Relaxed structures: amorphous Ge25Ga12Te42Se21

A learned potential made each cell by melting and quenching, and DFT then relaxed it at 0 K.

A cell of the glass, with its volume free (12 Ga, 25 Ge, 21 Se and 42 Te atoms), relaxed in r2SCAN+rVV10:
100
Lattice="14.6691 0 0 0 14.6691 0 0 0 14.6691" pbc="T T T"
Se 1.488 4.042 0.112
Se 9.534 10.622 0.297
Se 2.417 10.988 0.349
Se 5.67 8.74 0.435
Te 5.074 14.447 0.383
Ga 7.2 10.678 0.63
Se 13.044 9.783 0.985
Ge 13.833 4.793 1.144
Te 1.538 7.467 1.117
Ga 2.668 13.234 1.067
Ga 1.529 1.804 1.242
Ge 11.483 7.765 1.365
Se 5.941 5.081 1.744
Ga 8.286 5.704 1.699
Te 9.137 14.438 2.028
Se 3.795 2.032 2.08
Te 10.077 3.872 2.147
Ge 9.712 11.716 2.482
Ge 6.62 13.813 2.515
Ga 14.563 8.714 2.629
Te 12.333 12.938 2.707
Se 14.515 1.985 2.963
Te 6.47 11.319 3.036
Se 8.206 7.405 3.423
Se 2.493 13.273 3.478
Ge 6.022 6.472 3.657
Te 4.159 8.338 3.723
Te 12.826 7.111 3.87
Ge 3.568 0.616 3.99
Te 1.993 5.553 4.154
Se 0.729 10.287 4.203
Ge 13.262 11.164 4.448
Te 6.078 0.48 4.642
Ge 0.923 3.232 4.639
Te 11.318 9.356 4.776
Te 10.952 1.662 5.028
Ga 11.367 13.779 5.073
Te 9.402 12.092 5.683
Te 5.498 4.948 5.817
Se 4.217 11.351 5.92
Te 2.472 1.711 6.104
Te 9.872 5.262 6.071
Te 13.397 3.65 6.171
Ge 4.571 9.035 6.193
Te 13.696 13.104 6.255
Ge 2.662 5.411 6.837
Te 7.242 8.642 6.786
Ge 7.556 6.062 6.991
Ge 9.951 2.846 7.182
Se 7.791 1.98 7.407
Te 14.379 5.922 7.541
Te 2.886 7.95 7.804
Ge 13.317 1.427 7.883
Ge 11.488 7.813 7.874
Te 13.638 9.529 8.236
Ge 10.073 12.024 8.161
Ga 4.039 12.119 8.189
Ge 12.553 11.936 8.312
Te 4.659 0.039 8.619
Te 4.524 3.909 9.019
Te 9.503 9.569 9.056
Te 1.702 11.669 9.18
Te 0.896 2.183 9.276
Te 11.447 2.799 9.372
Ga 7.034 3.14 9.379
Se 7.892 5.579 9.375
Te 6.063 11.278 9.525
Te 9.149 13.937 9.75
Ge 13.473 5.008 10.008
Ge 5.516 6.184 9.986
Se 13.22 13.241 10.182
Ge 2.729 0.47 10.315
Se 11.752 6.891 10.339
Ge 5.528 8.861 10.338
Ga 13.007 8.938 10.766
Te 1.553 5.691 11.091
Ge 11.086 13.02 11.237
Te 7.579 1.699 11.47
Te 10.796 10.31 11.49
Te 2.025 13.002 11.559
Se 7.474 8.892 11.672
Se 3.549 9.135 11.76
Te 13.931 2.096 11.944
Se 0.164 9.345 12.147
Te 3.631 2.045 12.207
Ge 1.423 3.445 12.463
Te 5.367 5.483 12.55
Te 8.851 4.144 12.674
Ge 3.048 6.959 13.042
Ga 6.824 7.47 13.425
Te 6.123 12.303 13.406
Te 11.563 14.066 13.497
Ga 4.317 10.372 13.788
Ge 9.083 0.316 13.991
Te 9.19 6.724 14.118
Se 12.741 6.383 14.153
Ga 14.308 8.252 14.176
Ge 10.057 2.672 14.498
Te 12.748 2.504 14.579
Se 1.033 14.561 14.623

A cell of the glass, with its volume free (12 Ga, 25 Ge, 21 Se and 42 Te atoms), relaxed in r2SCAN+rVV10:
100
Lattice="14.6159 0 0 0 14.6159 0 0 0 14.6159" pbc="T T T"
Se 3.471 3.793 0.289
Ga 5.966 3.938 0.4
Ga 6.222 0.094 0.501
Ge 13.675 8.389 0.565
Te 4.906 12.401 0.696
Te 12.881 14.294 0.66
Te 8.761 14.099 1.017
Te 13.679 3.404 1.24
Te 6.117 6.484 1.214
Te 6.984 10.605 1.184
Ge 8.804 7.437 1.253
Te 11.644 10.255 1.559
Te 9.415 4.788 1.942
Se 2.302 7.134 2.222
Te 1.116 11.525 2.197
Te 6.23 2.11 2.329
Ge 13.276 12.267 2.283
Ga 3.719 2.932 2.576
Ge 11.946 4.61 2.68
Te 2.111 0.913 2.883
Ge 14.019 1.394 3.085
Ga 4.482 6.611 3.228
Te 13.206 6.763 3.29
Ge 8.12 13.373 3.436
Ge 11.338 8.582 3.63
Se 9.225 7.553 3.749
Te 5.576 12.689 3.791
Ge 1.359 5.301 3.888
Se 9.196 11.319 4.089
Te 0.95 9.521 4.189
Se 3.821 4.529 4.389
Se 12.663 13.336 4.361
Te 5.306 8.556 4.62
Te 11.373 2.941 4.683
Se 8.63 0.424 5.046
Ge 11.094 11.86 5.43
Se 2.479 12.96 5.511
Te 13.98 2.868 5.587
Te 7.461 4.676 5.701
Ge 1.939 0.831 5.805
Te 12.045 9.502 5.924
Te 1.219 6.916 6.109
Te 6.356 11.799 6.346
Ga 3.618 7.861 6.409
Ga 1.286 10.978 6.375
Te 4.677 1.042 6.479
Ge 9.839 4.312 6.538
Ga 8.284 13.54 6.88
Se 8.105 8.757 7.149
Se 11.105 6.175 7.167
Ge 4.137 13.076 7.427
Ga 7.23 6.6 7.496
Se 3.336 10.097 7.486
Se 4.759 6.127 7.747
Te 10.509 12.613 7.839
Te 14.064 11.204 8.151
Te 10.216 2.342 8.255
Te 0.038 0.414 8.406
Se 7.073 14.174 8.904
Ge 4.417 1.786 8.991
Se 2.781 3.528 9.144
Ge 8.503 8.811 9.55
Ge 8.121 1.552 9.644
Ge 10.68 5.901 9.605
Te 11.481 8.59 9.661
Se 6.291 3.061 9.811
Te 13.644 4.223 9.82
Se 8.116 6.254 9.758
Te 1.458 7.728 9.799
Ge 0.855 2.371 9.909
Ga 4.025 6.988 9.863
Ge 2.777 10.168 9.917
Ge 0.719 12.878 9.88
Se 3.62 14.447 10.138
Se 5.154 9.139 10.18
Ge 11.762 0.788 10.322
Ge 8.662 12.586 10.626
Te 13.016 13.164 11.387
Te 9.343 0.514 11.785
Te 12.422 2.911 11.905
Te 4.633 5.629 12.014
Se 6.631 12.043 11.961
Ge 11.688 9.17 12.197
Ge 3.338 0.451 12.448
Ga 1.189 8.118 12.364
Ga 5.317 8.138 12.408
Te 1.041 1.939 12.597
Se 7.672 8.214 12.825
Te 14.095 10.107 12.85
Te 10.279 11.351 12.935
Te 7.663 4.217 13.026
Se 5.511 1.197 13.069
Ge 7.804 10.521 13.331
Ga 14.581 14.111 13.277
Te 2.278 12.901 13.483
Te 0.414 5.957 13.573
Te 11.574 7.158 13.847
Te 3.277 8.991 13.872
Te 9.671 2.984 14.442
Ge 2.806 6.236 14.594

A cell of the glass, with its volume free (12 Ga, 25 Ge, 21 Se and 42 Te atoms), relaxed in r2SCAN+rVV10:
100
Lattice="14.5391 0 0 0 14.5391 0 0 0 14.5391" pbc="T T T"
Se 5.508 11.104 0
Te 2.41 5.799 0.147
Ge 3.91 8.102 0.132
Ga 3.459 12.426 0.079
Te 0.68 0.756 0.477
Se 8.934 9.748 0.586
Te 1.482 10.809 0.739
Te 11.638 12.859 1.246
Te 7.78 12.994 1.261
Ge 5.85 0.317 1.532
Ge 13.025 1.813 1.755
Te 9.773 0.331 1.935
Te 13.841 4.393 1.897
Te 0.062 8.02 2.385
Te 11.624 8.142 2.523
Te 3.701 13.623 2.488
Te 6.974 2.301 2.814
Ge 1.932 5.268 2.807
Te 8.789 7.555 3.34
Te 3.771 7.524 3.357
Ge 4.52 11.023 3.391
Te 3.258 2.984 3.461
Te 9.325 4.84 3.483
Se 6.955 11.503 3.875
Ge 12.958 6.37 3.999
Te 0.447 11.722 4.045
Te 0.875 2.032 4.403
Ge 0.446 9.183 4.711
Se 11.792 2.789 4.927
Te 5.406 5.85 5.085
Te 10.491 11.22 5.082
Ga 6.907 1.555 5.347
Ge 11.107 5.066 5.471
Ge 2.692 8.467 5.6
Se 8.867 0.016 5.725
Se 12.925 14.281 5.702
Ge 7.036 12.926 5.803
Se 5.23 14.444 5.876
Te 12.845 8.422 6.041
Te 3.739 10.84 6.065
Te 8.722 7.503 6.224
Ge 6.154 9.186 6.361
Ge 0.268 12.841 6.389
Se 0.573 5.255 6.524
Ga 1.538 1.702 6.891
Te 6.861 3.687 6.906
Ga 11.81 12.407 6.916
Ga 12.413 1.816 6.997
Ga 9.462 9.892 7.028
Ge 3.879 6.781 7.094
Ge 9.479 4.303 7.339
Se 2.047 13.921 7.512
Se 3.506 2.871 7.56
Ge 14.141 7.034 7.823
Te 7.271 11.266 7.863
Se 13.777 11.365 7.877
Ge 2.457 4.946 7.992
Ga 9.133 0.232 8.195
Se 14.269 2.246 8.5
Se 10.52 2.295 8.523
Te 5.406 8.03 8.702
Se 1.219 8.43 8.818
Se 10.865 13.284 8.925
Se 8.799 6.053 9.04
Se 10.863 9.599 9.034
Se 12.644 5.906 9.27
Se 7.176 0.267 9.502
Ge 0.013 14.389 9.532
Ge 7.695 2.638 9.717
Ga 10.76 7.289 9.862
Te 1.975 4.771 10.582
Ge 9.729 11.326 10.632
Te 4.711 12.433 10.579
Te 5.66 4.089 10.732
Ga 1.455 7.28 10.943
Te 2.134 0.929 11.12
Te 0.794 11.716 11.22
Se 7.531 9.626 11.316
Ge 8.441 5.364 11.614
Te 12.537 0.234 11.733
Te 9.513 2.849 11.847
Te 3.521 8.709 11.978
Ge 2.842 13.123 12.239
Te 13.901 4.01 12.272
Se 11.647 10.825 12.28
Ga 6.417 11.557 12.345
Te 10.51 7.055 12.507
Te 14.119 7.93 12.649
Ge 0.039 1.537 12.673
Ge 1.314 9.794 12.927
Te 8.424 13.306 12.952
Ga 8.352 8.442 13.235
Ge 13.345 12.621 13.203
Ge 5.89 4.383 13.3
Te 5.388 0.821 13.597
Ga 10.163 11.505 14.056
Te 8.322 3.737 14.176
Te 3.818 3.192 14.319
Te 11.999 3.524 14.344
Te 6.341 6.836 14.351

A cell of the glass, with its volume free (12 Ga, 25 Ge, 21 Se and 42 Te atoms), relaxed in r2SCAN+rVV10:
100
Lattice="14.539 0 0 0 14.539 0 0 0 14.539" pbc="T T T"
Ge 13.822 1.526 0.119
Se 14.16 11.39 0.078
Ge 1.844 10.516 0.217
Se 3.654 5.843 0.502
Te 14.33 7.081 0.487
Te 3.858 12.134 0.486
Ge 1.534 4.879 0.837
Se 10.602 5.876 0.941
Te 7.538 12.482 1.084
Te 7.32 4.409 1.205
Ge 7.195 1.851 1.523
Se 5.711 8.973 1.556
Se 0.727 0.244 1.671
Te 4.773 0.966 1.784
Se 11.414 13.499 1.833
Te 12.341 2.659 1.916
Ga 13.808 12.771 1.994
Ge 9.886 11.264 2.066
Ge 12.355 6.826 2.296
Ga 3.94 7.458 2.264
Te 1.941 9.279 2.559
Ga 3.972 11.048 2.893
Te 7.713 8.228 2.991
Ga 14.507 2.101 3.228
Te 1.73 4.03 3.247
Se 8.489 1.101 3.442
Te 11.859 9.036 3.485
Ge 7.275 13.34 3.59
Se 2.897 13.01 4.188
Ge 4.843 0.164 4.326
Te 9.907 4.774 4.329
Te 12.803 5.199 4.306
Ge 11.554 13.521 4.272
Se 4.137 6.881 4.543
Te 13.802 12.24 4.566
Te 9.415 11.996 4.77
Se 5.435 10.74 4.867
Te 6.782 4.392 4.987
Ga 5.973 8.309 4.997
Ge 6.799 1.765 5.164
Te 11.407 1.309 5.537
Ga 12.819 7.609 5.505
Te 3.147 1.914 5.622
Te 14.213 1.537 5.842
Te 0.623 8.636 5.849
Ge 3.354 11.605 6.269
Ga 10.106 5.313 6.854
Te 2.236 4.93 7.063
Te 7.871 0.571 7.197
Se 4.967 13.294 7.237
Ge 7.708 5.473 7.31
Ge 14.092 4.122 7.422
Se 11.484 7.176 7.44
Te 6.627 7.805 7.518
Ge 9.649 9.411 7.555
Ge 3.293 0.349 7.696
Te 11.934 13.23 7.772
Ge 1.584 7.431 7.893
Te 12.244 10.502 7.95
Te 1.128 13.587 8.204
Se 11.014 3.527 8.256
Te 7.933 11.607 8.57
Ge 8.992 2.369 8.72
Te 3.338 9.081 8.943
Se 3.999 1.896 9.41
Te 7.071 4.016 9.39
Ga 9.951 13.079 9.395
Ga 2.445 3.783 9.453
Te 14.197 7.447 9.708
Se 0.052 3.259 9.767
Se 9.737 8.507 9.953
Se 9.519 0.775 10.478
Ge 1.885 12.701 10.541
Ga 1.376 9.241 10.714
Ge 11.867 9.823 10.662
Ga 8.577 10.434 10.824
Se 0.079 11.238 10.976
Te 4.179 11.518 11.021
Te 5.932 13.738 11.125
Ge 0.255 5.314 11.418
Te 3.119 5.316 11.376
Se 10.496 11.902 11.466
Ge 11.535 2.091 11.558
Te 11.737 5.346 11.623
Ga 3.989 0.837 11.741
Te 5.87 7.532 11.926
Te 8.517 6.256 12.053
Ge 6.912 1.833 12.218
Te 1.72 14.453 12.421
Te 7.088 9.856 12.899
Te 2.375 8.596 13.028
Te 12.545 14.511 12.986
Se 4.84 2.558 13.151
Ge 7.988 3.925 13.222
Te 1.143 3.055 13.507
Se 10.163 2.839 13.623
Ge 11.973 6.76 13.707
Te 11.069 9.193 13.728
Te 8.69 0.605 14.24
Ge 8.744 7.911 14.373

A cell of the glass, with its volume free (12 Ga, 25 Ge, 21 Se and 42 Te atoms), relaxed in r2SCAN+rVV10:
100
Lattice="14.6426 0 0 0 14.6426 0 0 0 14.6426" pbc="T T T"
Se 11.441 2.094 0.046
Ga 10.938 8.321 0.151
Se 11.659 10.647 0.282
Ga 5.701 12.215 0.438
Te 12.624 6.103 0.51
Se 5.774 14.587 0.55
Te 1.936 9.698 0.651
Ga 10.677 4.252 0.945
Te 3.754 3.794 0.979
Te 7.848 10.982 1.277
Ga 1.764 2.139 1.382
Ge 6.097 9.178 1.815
Te 13.457 13.478 2.004
Te 9.402 7.642 2.187
Te 3.984 10.83 2.2
Te 2.567 14.366 2.261
Se 9.267 14.641 2.298
Ga 8.248 2.209 2.389
Ge 11.667 1.211 2.511
Se 13.136 8.652 2.527
Se 1.209 6.097 2.677
Ga 5.122 0.087 2.839
Te 14.514 2.68 3.139
Se 9.992 3.616 3.177
Ge 0.929 8.418 3.323
Ge 4.594 4.212 3.372
Se 6.632 5.52 3.417
Ge 0.414 0.055 3.939
Ge 6.2 7.807 3.885
Te 6.222 2.14 4.117
Te 10.143 11.744 4.137
Te 5.984 12.483 4.221
Ge 10.161 9.055 4.316
Ge 12.488 7.992 4.708
Ge 0.371 5.146 4.762
Se 11.834 5.72 4.832
Se 4.066 8.091 4.848
Se 2.239 11.819 5.396
Se 12.073 0.176 5.546
Te 2.984 4.128 5.532
Te 7.954 8.617 5.765
Te 0.113 8.066 6.013
Se 13.495 11.216 6.117
Ge 8.052 11.906 6.178
Ge 11.583 12.604 6.19
Ge 4.274 12.783 6.221
Ge 10.246 1.734 6.26
Te 4.063 0.708 6.454
Ga 3.998 6.351 6.542
Te 8.028 0.057 6.596
Se 8.974 4.492 6.807
Ga 11.105 5.672 7.142
Ge 0.703 12.366 7.126
Te 0.21 0.305 7.584
Se 5.822 5.248 7.634
Ge 5.452 9.118 7.552
Se 3.137 7.867 8.246
Te 10.681 8.127 8.162
Te 5.442 11.714 8.279
Ge 2.569 0.976 8.542
Ge 8.01 6.679 8.473
Te 10.377 11.993 8.476
Te 12.705 4.258 8.646
Te 2.17 3.512 8.82
Ge 8.596 3.522 9.02
Ge 9.063 14.218 8.984
Te 10.617 1.714 9.156
Te 1.521 11.202 9.261
Ga 4.697 4.064 9.427
Se 0.151 7.157 9.555
Te 6.485 2.138 9.676
Te 6.695 8.712 10.009
Ga 4.484 7.393 10.246
Te 13.484 14.368 10.189
Se 8.77 5.326 10.492
Ge 13.004 5.982 10.566
Ge 11.343 7.837 10.696
Te 3.292 14.598 10.79
Ge 1.091 13.183 10.936
Te 12.948 10.011 11.046
Te 7.921 13.819 11.288
Se 2.965 8.941 11.415
Se 4.556 5.372 11.498
Ga 1.13 7.387 11.711
Te 8.803 11.184 11.79
Te 1.737 5.014 12.524
Te 9.491 8.081 12.544
Ge 11.267 11.391 12.716
Te 4.97 11.629 12.681
Te 11.949 13.926 12.696
Te 13.553 4.516 12.775
Se 0.886 12.23 13.061
Te 14.131 8.713 13.233
Ge 3.912 9.46 13.568
Te 0.768 1.629 13.66
Te 8.676 5.053 14.142
Ga 14.273 14.007 14.209
Te 5.57 7.625 14.427
Ge 9.397 0.589 14.45
Te 7.39 2.645 14.561

A cell of the glass, with its volume free (12 Ga, 25 Ge, 21 Se and 42 Te atoms), relaxed in r2SCAN+rVV10:
100
Lattice="14.6762 0 0 0 14.6762 0 0 0 14.6762" pbc="T T T"
Ge 4.431 5.079 0.155
Ge 14.075 9.707 0.346
Te 8.301 11.886 0.41
Te 5.91 0.206 0.453
Se 4.171 11.311 0.485
Ge 0.877 3.5 0.752
Se 1.063 6.012 0.873
Te 10.249 9.791 0.904
Te 1.37 14.037 0.85
Se 8.983 1.26 0.959
Se 12.698 8.026 1.341
Ga 7.73 3.273 1.394
Se 12.748 1.235 1.757
Se 1.144 9.898 1.871
Ge 3.963 1.829 1.98
Ge 10.618 2.117 2.398
Te 9.847 4.646 2.447
Ge 6.856 11.738 2.796
Se 5.875 3.372 2.931
Ge 1.976 5.787 3.008
Te 6.976 9.006 3.081
Ge 1.113 12.091 3.132
Te 4.264 6.999 3.214
Te 1.846 3.256 3.44
Te 13.017 12.095 3.751
Te 3.338 14.157 3.815
Ge 12.688 14.611 3.794
Se 9.294 11.959 3.942
Te 12.961 4.614 4.249
Ga 8.754 9.712 4.758
Te 3.508 10.883 4.757
Te 10.581 1.112 4.903
Ga 6.505 2.177 4.939
Te 0.657 7.336 4.944
Te 10.892 8.087 4.86
Se 6.707 14.403 4.925
Se 14.498 0.902 5.14
Ge 3.116 8.345 5.116
Ge 10.406 5.268 5.151
Ga 8.926 13.71 5.575
Ge 13.565 2.947 6.113
Ga 4.36 14.603 6.092
Te 8.348 3.202 6.397
Te 4.434 2.533 6.546
Se 5.893 6.427 6.737
Se 0.977 3.585 7.149
Ga 0.482 5.951 7.237
Ge 4.066 7.827 7.346
Te 7.907 9.752 7.321
Ge 10.081 8.204 7.4
Ga 3.131 11.107 7.353
Ge 12.75 12.319 7.434
Te 0.348 14.124 7.509
Te 10.136 13.659 7.9
Se 12.93 6.502 7.968
Te 0.746 10.142 7.979
Se 9.401 5.998 8.122
Ga 6.521 2.438 8.196
Te 12.044 2.448 8.177
Te 3.986 13.375 8.298
Se 4.667 9.697 8.602
Ge 7.123 6.34 8.768
Te 11.71 9.717 8.834
Ga 9.566 11.249 8.792
Te 2.288 6.765 9.037
Ge 0.48 2.192 9.425
Ge 12.542 4.697 9.453
Te 6.858 0.274 9.61
Ge 0.47 12.273 9.55
Se 6.364 4.272 9.88
Se 12.786 12.219 10.038
Te 3.11 2.285 10.199
Ge 3.855 4.734 10.216
Se 10.734 4.874 10.978
Te 6.951 7.689 10.978
Te 14.57 4.374 11.069
Ge 9.649 8.494 11.303
Te 9.066 11.226 11.424
Te 6.282 11.855 11.506
Te 8.37 1.175 11.745
Te 12.758 7.705 11.827
Te 14.571 0.515 11.943
Te 11.828 0.993 11.933
Te 3.575 13.765 11.88
Ge 4.496 8.634 12.002
Te 1.768 11.544 11.997
Ga 12.23 3.546 12.38
Te 3.45 6.058 12.484
Ge 5.955 1.762 12.789
Te 0.437 8.723 12.802
Ge 0.047 13.049 13.46
Te 6.865 4.213 13.801
Ga 6.169 10.835 13.917
Te 9.344 7.656 14.042
Se 5.857 8.463 14.033
Ga 11.918 6.718 14.106
Te 12.556 11.721 14.19
Se 3.182 2.981 14.373
Ge 3.79 13.521 14.501
Se 12.32 4.413 14.57
